Relaxed point defects in Be2SeS (P-4m2)

Each is one defect in a periodic cell, named by the atoms that it adds and removes. Nearby atoms may have rearranged, and its site needn't be the most stable one. Unless it was free, the lattice is the bulk crystal's, which may come from another functional.

S in place of one Be atom (Be31S17Se16, charge +1, atomic moments summing to 0.7 μB), relaxed in r2SCAN:
64
Lattice="-7.0941 -7.0941 0 7.0941 -7.0941 0 0 -7.0941 10.0265" pbc="T T T"
Se -3.534 -10.644 0.012
Se -3.525 -7.089 0.007
Se 3.56 -7.087 0.012
Se -3.525 -3.547 0.007
S -0.349 -12.413 1.059
Be -3.54 -8.865 1.318
Be 3.554 -8.865 1.318
Be -3.486 -5.318 1.332
Be -0.015 -5.318 1.329
Be 3.441 -5.318 1.341
Be 0.014 -8.807 1.38
Be 0.014 -1.83 1.38
S -5.307 -8.862 2.513
S -1.767 -8.865 2.516
S 1.787 -8.868 2.513
S 5.327 -8.865 2.516
S -1.741 -5.318 2.519
S 1.715 -5.318 2.521
S 1.986 -12.412 2.625
S -2.072 -12.412 2.735
Be 1.799 -14.19 3.71
Be -5.335 -10.635 3.699
Be 1.799 -10.634 3.71
Be 5.329 -10.646 3.703
Be -1.765 -7.084 3.703
Be 1.759 -7.095 3.699
Be -1.799 -14.24 3.762
Be -1.799 -10.585 3.762
Se 0.001 -17.728 5.025
Se 0.011 -14.179 5.012
Se -3.575 -10.619 5.04
Se 0.011 -10.645 5.012
Se 3.567 -10.637 5.032
Se -3.527 -7.093 5.032
Se 0.001 -7.096 5.025
Se 3.519 -7.111 5.041
Be 0.004 -15.951 6.323
Be -3.527 -12.412 6.327
Be 0.008 -12.412 6.336
Be 3.548 -12.412 6.333
Be -3.546 -8.857 6.332
Be 0.004 -8.874 6.322
Be 3.548 -8.874 6.332
Be 0.005 -5.318 6.323
S -1.78 -15.935 7.5
S 1.781 -15.947 7.515
S -5.3 -12.412 7.507
S -1.763 -12.412 7.519
S 1.783 -12.412 7.525
S 5.33 -12.412 7.521
S -1.78 -8.89 7.5
S 1.781 -8.878 7.515
Be -1.832 -17.706 8.634
Be 1.883 -17.73 8.636
Be -5.211 -14.189 8.636
Be 5.262 -14.213 8.634
Be -1.767 -14.178 8.699
Be 1.787 -14.178 8.708
Be -1.767 -10.647 8.699
Be 1.786 -10.647 8.708
Se 0.031 -17.536 9.856
Se 0.032 -7.289 9.856
Se 0.009 -14.181 10.023
Se 0.008 -10.644 10.023

S in place of one Be atom (Be31S17Se16, charge -1, atomic moments summing to 0.7 μB), loosely relaxed in r2SCAN:
64
Lattice="-7.0941 -7.0941 0 7.0941 -7.0941 0 0 -7.0941 10.0265" pbc="T T T"
Se -3.519 -10.671 0.02
Be 0.029 -1.727 1.249
Be -3.536 -8.855 1.306
Be 3.547 -8.889 1.297
Be 0.016 -8.809 1.271
Be 3.345 -5.395 1.273
Be -3.482 -5.332 1.314
Be -0.027 -5.3 1.299
S -0.656 -11.841 1.949
S -5.302 -8.861 2.49
S 1.783 -8.874 2.496
S 5.331 -8.931 2.477
S -1.756 -8.79 2.473
S -1.73 -5.322 2.498
S 1.67 -5.328 2.512
S 2.032 -12.404 2.588
S -2.342 -12.637 2.794
Be -1.602 -10.629 3.529
Be 1.825 -14.158 3.654
Be 1.859 -10.673 3.698
Be 5.349 -10.667 3.679
Be -5.29 -10.619 3.692
Be -1.773 -7.072 3.689
Be 1.743 -7.121 3.69
Be -1.847 -14.39 3.762
Se 0 -14.188 4.965
Se -7.068 -10.64 5.008
Se -3.504 -10.597 4.999
Se 0.055 -10.641 5.011
Se 3.608 -10.633 5.041
Se -3.525 -7.099 5.028
Se -0.006 -7.108 5.027
Se 3.487 -7.154 5.077
Be 0.014 -15.952 6.308
Be -3.541 -12.389 6.298
Be 0.008 -12.418 6.305
Be 3.578 -12.42 6.33
Be -3.526 -8.867 6.321
Be 0.012 -8.891 6.344
Be 0.018 -5.319 6.333
Be 3.541 -8.905 6.377
S -1.764 -15.949 7.504
S 1.793 -15.95 7.48
S -5.297 -12.422 7.496
S -1.76 -12.413 7.49
S 1.791 -12.422 7.499
S 5.344 -12.417 7.52
S -1.763 -8.884 7.504
S 1.788 -8.908 7.53
Be 1.828 -17.736 8.646
Be -1.749 -17.727 8.684
Be -5.345 -14.217 8.707
Be -1.768 -14.181 8.683
Be 1.786 -14.197 8.669
Be 5.396 -14.215 8.71
Be 1.79 -10.662 8.71
Be -1.75 -10.641 8.682
Se 0.054 -17.576 9.89
Se -3.529 -14.194 9.998
Se 3.549 -14.224 9.985
Se 0.016 -14.137 9.99
Se -3.519 -10.655 9.998
Se 0.015 -10.641 10.013
Se 0.028 -7.097 9.983

S in place of one Be atom (Be31S17Se16, charge -3, atomic moments summing to 0.7 μB), loosely relaxed in r2SCAN:
64
Lattice="-7.0941 -7.0941 0 7.0941 -7.0941 0 0 -7.0941 10.0265" pbc="T T T"
Se 0.003 -10.725 0.032
Se -3.566 -7.075 0.028
Se -0.002 -7.124 0.018
Se 3.56 -7.076 0.023
Se 0.002 -3.566 0.021
Be 0 -8.957 1.294
Be -3.521 -8.909 1.326
Be 3.519 -8.904 1.325
Be 0.002 -5.344 1.319
Be -3.439 -5.243 1.348
Be 3.438 -5.247 1.347
Be 0.002 -1.673 1.46
S 0.02 -13.919 2.069
S -5.18 -9.05 2.543
S 5.185 -9.036 2.541
S -1.761 -8.834 2.514
S 1.762 -8.83 2.517
S 1.692 -5.353 2.52
S -1.688 -5.348 2.519
S -2.183 -12.186 2.646
S 2.192 -12.172 2.652
Be -1.629 -14.076 3.417
Be 1.639 -14.073 3.422
Be -5.276 -10.713 3.725
Be 5.277 -10.705 3.724
Be -1.871 -10.564 3.733
Be 1.874 -10.555 3.737
Be -1.793 -7.091 3.708
Be 1.792 -7.093 3.713
Se 0.001 -17.724 5.033
Se -3.514 -14.187 5.013
Se 3.513 -14.189 5.007
Se 0 -10.639 4.999
Se -0.001 -7.096 5.027
Se -0.001 -14.173 5.064
Se -3.582 -10.606 5.122
Se 3.586 -10.597 5.124
Be -3.537 -12.423 6.326
Be -0.001 -12.411 6.339
Be 3.529 -12.422 6.323
Be -0.002 -8.879 6.321
Be -3.605 -8.829 6.348
Be -0.004 -5.317 6.337
Be -0.001 -15.929 6.36
Be 3.598 -8.826 6.353
S -5.304 -12.392 7.492
S -1.768 -12.411 7.541
S 1.769 -12.413 7.538
S 5.3 -12.395 7.49
S -1.812 -8.884 7.468
S 1.809 -8.888 7.47
S -1.754 -15.938 7.563
S 1.755 -15.937 7.56
Be -5.272 -14.182 8.61
Be 5.263 -14.182 8.605
Be -1.707 -17.733 8.745
Be 1.711 -17.732 8.744
Be -1.778 -14.18 8.74
Be 1.772 -14.182 8.737
Be -1.757 -10.622 8.703
Be 1.758 -10.624 8.704
Se -0.008 -7.284 9.632
Se -3.535 -10.626 9.977
Se 3.54 -10.627 9.976

Be in place of one S atom (Be33S15Se16, charge +4), loosely relaxed in r2SCAN:
64
Lattice="-7.0941 -7.0941 0 7.0941 -7.0941 0 0 -7.0941 10.0265" pbc="T T T"
Be -0.423 -12.415 0.916
Be -3.037 -5.321 1.007
Be 3.286 -5.321 1.136
Be -3.506 -8.869 1.301
Be 3.589 -8.867 1.301
Be 0.001 -8.845 1.299
Be 0.04 -5.321 1.298
Be 0.001 -1.797 1.299
S -1.709 -12.414 2.53
S -5.294 -8.927 2.461
S 5.343 -8.903 2.471
S -1.751 -8.832 2.471
S 1.8 -8.809 2.461
S -1.708 -5.321 2.518
S 1.777 -5.321 2.506
Be -1.854 -14.345 3.663
Be -5.297 -10.677 3.684
Be 5.361 -10.634 3.669
Be -1.853 -10.483 3.664
Be -1.733 -7.102 3.669
Be 1.797 -7.059 3.684
Be 1.877 -14.72 3.957
Be -0.35 -12.416 3.976
Be 1.877 -10.109 3.957
Se -3.528 -14.189 5.01
Se 0.03 -14.203 4.986
Se 3.601 -10.658 5.007
Se -7.068 -10.645 5
Se -3.529 -10.64 5.009
Se 0.03 -10.627 4.986
Se -3.493 -7.079 5.006
Se 0.027 -7.092 5
Be -3.514 -12.415 6.331
Be -3.51 -8.876 6.336
Be 3.585 -8.86 6.335
Be 0.024 -5.321 6.326
Be 3.555 -12.416 6.359
Be 0.018 -16.158 6.483
Be 0.056 -12.415 6.493
Be 0.018 -8.672 6.483
S -1.755 -15.964 7.522
S 1.809 -15.974 7.515
S -5.289 -12.415 7.492
S -1.744 -12.415 7.521
S 1.818 -12.415 7.542
S 5.345 -12.415 7.504
S -1.755 -8.866 7.522
S 1.81 -8.856 7.515
Be 1.817 -17.777 8.667
Be -1.763 -17.746 8.673
Be -1.731 -14.2 8.698
Be 1.786 -14.209 8.7
Be 5.331 -14.178 8.673
Be -5.277 -14.147 8.667
Be -1.732 -10.629 8.698
Be 1.787 -10.621 8.701
Se -3.52 -17.723 10.01
Se 0.043 -17.709 10.004
Se -3.53 -14.197 10.019
Se 0.03 -14.186 10.016
Se 3.574 -14.201 10.009
Se -3.53 -10.633 10.019
Se 0.03 -10.644 10.016
Se 0.044 -7.121 10.003

Be in place of one S atom (Be33S15Se16, charge -2), loosely relaxed in r2SCAN:
64
Lattice="-7.0941 -7.0941 0 7.0941 -7.0941 0 0 -7.0941 10.0265" pbc="T T T"
Se -0.029 -7.083 0.009
Se -0.029 -3.559 0.009
Se 3.511 -10.679 0.069
Se -3.583 -7.056 0.069
Be -3.546 -8.867 1.27
Be 0.004 -8.885 1.313
Be 3.548 -8.868 1.27
Be -0.078 -5.321 1.347
Be 3.461 -5.321 1.296
Be 0.004 -1.757 1.312
Be -0.152 -12.415 1.365
Be 3.195 -12.414 2.252
S -1.936 -12.415 2.479
S -5.295 -8.961 2.475
S -1.767 -8.87 2.506
S 5.327 -8.865 2.506
S 1.8 -8.775 2.475
S 1.709 -5.321 2.506
S -1.786 -5.321 2.632
Be 1.316 -12.416 2.741
Be 2.007 -14.217 3.458
Be 2.007 -10.613 3.458
Be -1.756 -14.164 3.662
Be -5.305 -10.661 3.684
Be -1.756 -10.665 3.662
Be 5.345 -10.62 3.747
Be -1.749 -7.115 3.747
Be 1.789 -7.075 3.684
Se 0.081 -14.162 4.914
Se 0.08 -10.668 4.914
Se -3.53 -14.178 5.019
Se -3.53 -10.652 5.019
Se -7.055 -10.625 5.044
Se 0.039 -7.112 5.044
Se 3.586 -10.588 5.063
Se -3.509 -7.148 5.063
Be 0.031 -15.906 6.308
Be -3.541 -12.415 6.347
Be 0.01 -12.415 6.266
Be 3.554 -12.415 6.306
Be 0.031 -8.924 6.308
Be -3.532 -8.894 6.365
Be 3.563 -8.842 6.365
Be 0.02 -5.321 6.351
S 1.771 -15.96 7.534
S -1.763 -15.906 7.52
S -5.309 -12.415 7.541
S -1.766 -12.415 7.516
S 1.765 -12.415 7.5
S 5.327 -12.415 7.502
S -1.763 -8.924 7.519
S 1.771 -8.869 7.534
Be -1.765 -17.709 8.676
Be -1.842 -14.17 8.75
Be 1.75 -14.184 8.699
Be 5.33 -14.215 8.676
Be -1.842 -10.66 8.749
Be 1.75 -10.646 8.699
Be 1.778 -17.734 8.766
Be -5.316 -14.19 8.766
Se -0.043 -17.741 10.014
Se 3.536 -14.179 9.986
Se 7.051 -14.183 10.014
Se 3.536 -10.65 9.986

Be in place of one S atom (Be33S15Se16, charge +3, atomic moments summing to 0.4 μB), relaxed in r2SCAN:
64
Lattice="-7.0941 -7.0941 0 7.0941 -7.0941 0 0 -7.0941 10.0265" pbc="T T T"
Se 0.036 -10.63 0
Se -7.059 -7.106 0
Be -3.065 -5.321 1.023
Be -0.224 -12.415 1.117
Be 3.38 -5.321 1.199
Be -3.517 -8.876 1.316
Be 0.001 -8.854 1.306
Be 3.577 -8.86 1.316
Be 0.049 -5.321 1.298
Be 0.001 -1.788 1.305
S -1.733 -12.415 2.537
S -5.307 -8.903 2.478
S -1.758 -8.854 2.49
S 5.336 -8.881 2.489
S 1.788 -8.832 2.478
S -1.709 -5.321 2.514
S 1.786 -5.321 2.509
Be -1.838 -14.283 3.68
Be 0.043 -12.415 3.664
Be -5.307 -10.663 3.693
Be 5.345 -10.628 3.673
Be -1.838 -10.547 3.68
Be -1.749 -7.107 3.673
Be 1.787 -7.073 3.693
Be 1.817 -14.54 3.867
Be 1.817 -10.289 3.867
Se -3.539 -14.191 5.016
Se 0.002 -14.182 4.993
Se 3.575 -10.659 4.996
Se -7.082 -10.643 5.004
Se -3.539 -10.639 5.016
Se 0.002 -10.648 4.993
Se -3.52 -7.077 4.996
Se 0.012 -7.093 5.004
Be -3.529 -12.415 6.331
Be 3.549 -12.415 6.347
Be -3.526 -8.869 6.331
Be 3.568 -8.866 6.331
Be 0.012 -5.321 6.33
Be 0.02 -16.111 6.445
Be 0.028 -12.415 6.438
Be 0.02 -8.719 6.444
S -1.758 -15.969 7.519
S 1.799 -15.968 7.522
S -5.302 -12.415 7.504
S -1.758 -12.415 7.52
S 1.797 -12.415 7.53
S 5.334 -12.415 7.508
S -1.758 -8.861 7.519
S 1.799 -8.862 7.522
Be -1.761 -17.753 8.693
Be 1.798 -17.768 8.683
Be -5.296 -14.156 8.683
Be -1.74 -14.201 8.692
Be 1.782 -14.198 8.705
Be 5.333 -14.171 8.693
Be -1.739 -10.628 8.692
Be 1.782 -10.632 8.705
Se -3.526 -17.727 10.018
Se -3.533 -14.201 10.025
Se 0.019 -14.19 10.019
Se 3.568 -14.197 10.018
Se -3.533 -10.629 10.025
Se 0.019 -10.64 10.019

Be in place of one S atom (Be33S15Se16, charge +1, atomic moments summing to 0.6 μB), loosely relaxed in r2SCAN:
64
Lattice="-7.0941 -7.0941 0 7.0941 -7.0941 0 0 -7.0941 10.0265" pbc="T T T"
Se 0.002 -10.614 0.014
Se 3.523 -10.639 0.035
Se -3.569 -7.096 0.034
Se -0.011 -7.088 0.011
Se -0.01 -3.552 0.011
Se 0.004 -0.027 0.014
Be -0.47 -12.414 1.034
Be -3.541 -8.888 1.329
Be -0.023 -8.837 1.347
Be 3.552 -8.848 1.329
Be -3.356 -5.321 1.251
Be 0.004 -5.321 1.331
Be 3.499 -5.321 1.314
Be -0.023 -1.804 1.347
S -1.818 -12.415 2.54
S -5.321 -8.96 2.49
S -1.78 -8.861 2.52
S 5.313 -8.874 2.52
S 1.773 -8.776 2.49
S -1.756 -5.321 2.55
S 1.763 -5.321 2.512
Be 1.711 -12.416 2.952
Be 1.8 -14.43 3.728
Be -1.782 -14.219 3.711
Be -5.323 -10.682 3.713
Be -1.782 -10.61 3.711
Be 5.322 -10.629 3.717
Be 1.798 -10.402 3.728
Be -1.771 -7.106 3.718
Be 1.771 -7.054 3.713
Se 0.001 -17.735 5.032
Se -3.547 -14.185 5.028
Se 0.01 -14.182 5.004
Se -3.547 -10.644 5.028
Se 0.009 -10.648 5.005
Se 3.546 -10.63 5.027
Se -3.548 -7.106 5.028
Se 0.001 -7.095 5.033
Be 0.008 -15.966 6.343
Be -3.54 -12.415 6.343
Be 0.005 -12.415 6.346
Be 3.526 -12.415 6.344
Be 0.008 -8.865 6.344
Be -0.011 -5.321 6.343
Be -3.543 -8.884 6.359
Be 3.551 -8.852 6.358
S 1.772 -15.968 7.536
S -1.776 -15.937 7.531
S -5.322 -12.415 7.521
S -1.775 -12.415 7.534
S 1.766 -12.415 7.528
S 5.312 -12.415 7.52
S -1.775 -8.893 7.532
S 1.772 -8.862 7.537
Be 1.776 -17.755 8.698
Be -1.792 -17.721 8.688
Be -5.317 -14.169 8.698
Be -1.779 -14.179 8.717
Be 1.76 -14.191 8.711
Be 5.303 -14.203 8.688
Be -1.779 -10.652 8.718
Be 1.76 -10.64 8.711
Se 3.542 -14.189 10.022
Se 3.541 -10.64 10.023

Be in place of one S atom (Be33S15Se16, charge -1, atomic moments summing to 0.6 μB), relaxed in r2SCAN:
64
Lattice="-7.0941 -7.0941 0 7.0941 -7.0941 0 0 -7.0941 10.0265" pbc="T T T"
Se -3.533 -7.144 0.015
Se 3.53 -7.122 0.007
Se -0.021 -3.545 0.019
Se -0.024 -14.133 0.051
Se 3.48 -10.762 0.151
Be -3.531 -8.929 1.289
Be -0.016 -8.851 1.312
Be 3.525 -8.902 1.339
Be -0.009 -5.319 1.34
Be 3.499 -5.339 1.322
Be -0.006 -1.748 1.321
Be -0.135 -12.287 1.426
Be -3.554 -5.612 1.636
S -1.889 -12.393 2.525
Be 1.617 -12.339 2.547
S -5.289 -8.947 2.469
S -1.774 -8.875 2.52
S 5.318 -8.868 2.52
S 1.747 -8.768 2.501
S 1.75 -5.311 2.517
S -1.713 -5.357 2.579
Be 2.089 -14.219 3.428
Be 1.643 -10.521 3.6
Be -1.745 -14.168 3.687
Be -5.33 -10.653 3.699
Be -1.804 -10.64 3.715
Be 5.29 -10.64 3.718
Be -1.723 -7.119 3.747
Be 1.784 -7.06 3.708
Se 0.121 -14.123 4.883
Se -0.009 -17.718 5.027
Se -3.526 -14.181 5.024
Se -3.574 -10.639 5.046
Se -0.041 -10.594 5.044
Se 3.485 -10.624 4.986
Se -3.494 -7.131 5.045
Se 0.036 -7.096 5.07
Be 0.039 -15.9 6.279
Be 0.007 -12.41 6.286
Be 3.532 -12.402 6.298
Be 3.538 -8.87 6.326
Be -3.555 -12.419 6.355
Be -3.545 -8.878 6.379
Be -0.023 -8.873 6.393
Be -0.003 -5.305 6.359
S 1.77 -15.966 7.546
S -1.763 -15.924 7.475
S -1.776 -12.418 7.523
S 1.765 -12.417 7.508
S 5.307 -12.412 7.51
S -5.324 -12.415 7.554
S -1.804 -8.9 7.594
S 1.765 -8.861 7.552
Be -1.779 -17.711 8.659
Be -1.787 -14.189 8.695
Be 1.763 -14.187 8.705
Be 5.319 -14.187 8.732
Be 1.75 -10.646 8.704
Be 1.76 -17.753 8.772
Be -5.345 -14.181 8.764
Be -1.838 -10.685 8.784
Se -0.058 -17.705 10.013
Se -0.015 -14.169 10.022
Se 3.542 -10.681 9.992

Be in place of one Se atom (Be33S16Se15, charge -2), relaxed in r2SCAN:
64
Lattice="-7.0941 -7.0941 0 7.0941 -7.0941 0 0 -7.0941 10.0265" pbc="T T T"
Se 0.004 -10.843 0.021
Se -3.547 -10.641 0.008
Se 3.548 -10.635 0.009
Se 0.002 -7.093 0
Se -0.003 -3.342 0.022
Be -0.005 -8.956 1.28
Be -3.562 -8.841 1.305
Be 3.546 -8.839 1.309
Be -3.551 -5.343 1.304
Be 3.557 -5.345 1.308
Be 0.001 -5.229 1.28
Be 0.029 -12.993 1.431
Be -0.043 -1.187 1.433
S -1.791 -12.443 2.538
S 1.807 -12.441 2.54
S -1.766 -8.874 2.492
S 1.759 -8.875 2.496
S -5.303 -8.838 2.533
S 5.287 -8.834 2.547
S -1.761 -5.309 2.491
S 1.765 -5.311 2.493
Be -1.816 -14.18 3.722
Be 1.812 -14.191 3.717
Be -1.775 -10.655 3.674
Be 1.772 -10.659 3.674
Be -5.325 -10.618 3.667
Be 5.319 -10.627 3.68
Be -1.762 -7.092 3.682
Be 1.759 -7.091 3.683
Se -3.567 -14.185 5.04
Se 0.002 -14.187 5.029
Se -3.545 -10.63 4.982
Se 0.002 -10.637 5.008
Se 3.55 -10.647 4.991
Se -3.525 -7.095 5.039
Se 0.001 -7.092 5.02
Se 0.001 -3.546 5.009
Be -0.001 -15.967 6.346
Be -3.543 -12.386 6.331
Be 0.003 -12.405 6.344
Be 3.552 -12.394 6.342
Be -3.546 -8.89 6.338
Be 3.546 -8.887 6.338
Be 0.002 -8.864 6.368
Be -0.001 -5.32 6.368
S -1.761 -15.976 7.534
S 1.764 -15.97 7.533
S -5.278 -12.395 7.479
S -1.759 -12.401 7.531
S 1.766 -12.397 7.534
S 5.288 -12.41 7.497
S -1.809 -8.884 7.487
S 1.811 -8.869 7.491
Be -1.753 -17.784 8.716
Be 1.755 -17.778 8.711
Be -5.354 -14.161 8.7
Be -1.769 -14.188 8.719
Be 1.768 -14.184 8.72
Be 5.361 -14.211 8.714
Be -1.755 -10.597 8.713
Be 1.751 -10.588 8.714
Be 0.009 -7.095 9.723
Se -3.526 -14.185 9.999
Se 3.528 -14.188 10.001

Be in place of one Se atom (Be33S16Se15, charge -4), loosely relaxed in r2SCAN:
64
Lattice="-7.0941 -7.0941 0 7.0941 -7.0941 0 0 -7.0941 10.0265" pbc="T T T"
Be -0.001 -8.935 1.262
Be -3.554 -8.848 1.309
Be 3.554 -8.847 1.311
Be -3.554 -5.337 1.309
Be 3.554 -5.338 1.311
Be -0.001 -5.245 1.263
Be 0.003 -15.193 1.702
Be 0.003 -13.187 1.698
S -1.812 -12.364 2.513
S 1.815 -12.361 2.506
S -5.277 -8.92 2.508
S -1.759 -8.862 2.498
S 1.761 -8.859 2.5
S 5.281 -8.915 2.516
S -1.76 -5.321 2.498
S 1.761 -5.325 2.501
Be -1.158 -14.186 3.318
Be 1.172 -14.187 3.332
Be -5.316 -10.638 3.677
Be -1.784 -10.639 3.683
Be 1.778 -10.642 3.676
Be 5.309 -10.64 3.684
Be -1.799 -7.092 3.722
Be 1.793 -7.093 3.729
Se 0.001 -17.734 5.022
Se -3.549 -14.185 5.022
Se 3.544 -14.186 5.017
Se -3.546 -10.636 5.004
Se 0.002 -10.638 5.021
Se 3.547 -10.644 5.005
Se -0.003 -7.092 5.026
Se -0.007 -14.186 5.191
Be -3.576 -12.44 6.316
Be 3.572 -12.44 6.313
Be -3.523 -8.84 6.312
Be 3.518 -8.838 6.313
Be -0.004 -15.981 6.398
Be -0.004 -12.39 6.398
Be -0.001 -8.856 6.383
Be -0.001 -5.328 6.384
S -1.792 -15.969 7.534
S 1.792 -15.965 7.537
S -5.295 -12.393 7.502
S -1.791 -12.402 7.535
S 1.791 -12.405 7.537
S 5.297 -12.394 7.501
S -1.797 -8.884 7.499
S 1.8 -8.884 7.5
Be 1.748 -17.751 8.708
Be -1.748 -17.748 8.706
Be -5.423 -14.186 8.699
Be -1.783 -14.185 8.72
Be 1.782 -14.185 8.726
Be 5.434 -14.187 8.706
Be -1.749 -10.621 8.707
Be 1.75 -10.619 8.708
Be 0.013 -7.1 9.836
Se 0.001 -17.826 10
Se -3.544 -17.731 10.025
Se -3.543 -14.186 10
Se 0.001 -14.183 10.019
Se 3.55 -14.187 10.002
Se -3.546 -10.641 10.024
Se 0.002 -10.542 9.998

Be in place of one Se atom (Be33S16Se15, charge -3, atomic moments summing to 0.6 μB), loosely relaxed in r2SCAN:
64
Lattice="-7.0941 -7.0941 0 7.0941 -7.0941 0 0 -7.0941 10.0265" pbc="T T T"
Be -0.001 -8.938 1.263
Be -3.56 -8.849 1.301
Be 3.559 -8.848 1.302
Be -3.559 -5.335 1.301
Be 3.559 -5.337 1.302
Be -0.001 -5.245 1.263
Be 0.005 -15.197 1.83
Be 0.005 -13.179 1.827
S -1.817 -12.374 2.526
S 1.821 -12.369 2.522
S -5.272 -8.91 2.523
S -1.767 -8.86 2.486
S 1.768 -8.858 2.488
S 5.277 -8.905 2.527
S -1.766 -5.324 2.486
S 1.768 -5.326 2.488
Be -1.208 -14.186 3.412
Be 1.22 -14.186 3.424
Be -5.312 -10.646 3.674
Be -1.784 -10.636 3.675
Be 1.781 -10.633 3.673
Be 5.31 -10.643 3.675
Be -1.806 -7.092 3.705
Be 1.801 -7.092 3.712
Se 0.001 -17.725 5.003
Se -3.543 -14.186 5.019
Se 3.537 -14.186 5.011
Se -3.546 -10.638 5.005
Se 0.001 -10.648 5.003
Se 3.547 -10.64 5.005
Se -0.002 -7.092 4.998
Se -0.006 -14.186 5.234
Be -3.568 -12.439 6.306
Be 3.562 -12.441 6.304
Be -0.002 -8.871 6.326
Be -3.532 -8.837 6.304
Be 3.526 -8.839 6.306
Be -0.002 -5.313 6.327
Be -0.004 -15.991 6.412
Be -0.004 -12.382 6.412
S -1.796 -15.974 7.539
S 1.797 -15.97 7.541
S -5.318 -12.387 7.479
S -1.796 -12.398 7.54
S 1.797 -12.402 7.542
S 5.318 -12.39 7.477
S -1.776 -8.888 7.476
S 1.777 -8.89 7.478
Be -5.51 -14.186 8.591
Be 5.519 -14.186 8.598
Be -1.744 -17.745 8.712
Be 1.746 -17.746 8.715
Be -1.799 -14.186 8.715
Be 1.799 -14.186 8.721
Be -1.745 -10.626 8.712
Be 1.746 -10.625 8.714
Be 0.009 -7.099 9.938
Se 0.001 -17.832 10.003
Se -3.545 -17.731 10.02
Se -3.61 -14.186 9.985
Se 0 -14.185 10.018
Se 3.615 -14.186 9.986
Se -3.545 -10.641 10.02
Se 0.002 -10.537 10.002
